Relaxed crystal structures

BaPH (R3m), relaxed in r2SCAN:
{"group": "R3m", "cell": {"a": 4.923, "c": 10.672}, "sites": [["Ba", "3a", 0, 0, 0], ["P", "3a", 0, 0, 0.4969], ["H", "3a", 0, 0, 0.3619]]}

BaIr2P2 (P3121), relaxed in r2SCAN:
{"group": "P3_121", "cell": {"a": 6.999, "c": 7.189}, "sites": [["Ba", "3a", 0.4029, 0, "1/3"], ["Ir", "6c", 0.1521, 0.8115, 0.9369], ["P", "3a", 0.8803, 0, "1/3"], ["P", "3b", 0.5325, 0, "5/6"]]}

BaIr2P2 (P3121), relaxed in r2SCAN:
{"group": "P3_121", "cell": {"a": 6.85, "c": 7.231}, "sites": [["Ba", "3a", 0.4053, 0, "1/3"], ["P", "6c", 0.1295, 0.7908, 0.9588], ["Ir", "3a", 0.8787, 0, "1/3"], ["Ir", "3b", 0.4935, 0, "5/6"]]}

BaIr2AsP (P31), relaxed in r2SCAN:
{"group": "P3_1", "cell": {"a": 6.979, "c": 7.33}, "sites": [["Ba", "3a", 0.4037, 0.0004, 0.3333], ["P", "3a", 0.1309, 0.7926, 0.9544], ["As", "3a", 0.7849, 0.1263, 0.0399], ["Ir", "3a", 0.8825, 0.0068, 0.3384], ["Ir", "3a", 0.4855, -0.0152, 0.8234]]}

BaPtPH (P213), relaxed in r2SCAN:
{"group": "P2_13", "cell": {"a": 6.704}, "sites": [["Ba", "4a", 0.1114, 0.1114, 0.1114], ["Pt", "4a", 0.4038, 0.4038, 0.4038], ["P", "4a", 0.8409, 0.8409, 0.8409], ["H", "4a", 0.5507, 0.5507, 0.5507]]}

Ba2CaBiP (P-6m2), relaxed in r2SCAN:
{"group": "P-6m2", "cell": {"a": 4.973, "c": 8.871}, "sites": [["Ba", "2g", 0, 0, 0.2811], ["P", "1c", "1/3", "2/3", 0], ["Ca", "1e", "2/3", "1/3", 0], ["Bi", "1f", "2/3", "1/3", 0.5]]}

Ba2SrBiP (P-6m2), relaxed in r2SCANh:
{"group": "P-6m2", "cell": {"a": 5.122, "c": 8.737}, "sites": [["Ba", "2g", 0, 0, 0.283], ["P", "1c", "1/3", "2/3", 0], ["Sr", "1e", "2/3", "1/3", 0], ["Bi", "1f", "2/3", "1/3", 0.5]]}

Ba3BiP (P-6m2), relaxed in r2SCANh:
{"group": "P-6m2", "cell": {"a": 5.266, "c": 8.58}, "sites": [["Ba", "2g", 0, 0, 0.2818], ["P", "1c", "1/3", "2/3", 0], ["Ba", "1e", "2/3", "1/3", 0], ["Bi", "1f", "2/3", "1/3", 0.5]]}

Ba8Bi2P3I (C2), relaxed in r2SCANh:
{"group": "I2", "cell": {"a": 10.278, "b": 10.121, "c": 10.487, "beta": 85.71}, "sites": [["Ba", "4c", 0.8249, 0.07, 0.083], ["Ba", "4c", 0.1962, 0.9503, 0.5766], ["Ba", "4c", 0.0376, 0.3264, 0.2911], ["Ba", "4c", 0.9181, 0.6913, 0.8498], ["Bi", "4c", 0.1357, 0.0074, 0.2514], ["P", "4c", 0.7293, 0.2543, 0.3486], ["P", "2a", 0, 0.3784, 0], ["I", "2b", 0.5, 0.1279, 0]]}

NaBaP (P-62m), relaxed in r2SCANh:
{"group": "P-62m", "cell": {"a": 7.95, "c": 4.683}, "sites": [["Ba", "3g", 0.5865, 0, 0.5], ["Na", "3f", 0.2413, 0, 0], ["P", "2c", "1/3", "2/3", 0], ["P", "1b", 0, 0, 0.5]]}

BaRhIrP2 (P3121), relaxed in r2SCAN:
{"group": "P3_121", "cell": {"a": 6.87, "c": 7.218}, "sites": [["Ba", "3a", 0.4035, 0, "1/3"], ["P", "6c", 0.1282, 0.791, 0.9562], ["Ir", "3a", 0.8785, 0, "1/3"], ["Rh", "3b", 0.4936, 0, "5/6"]]}
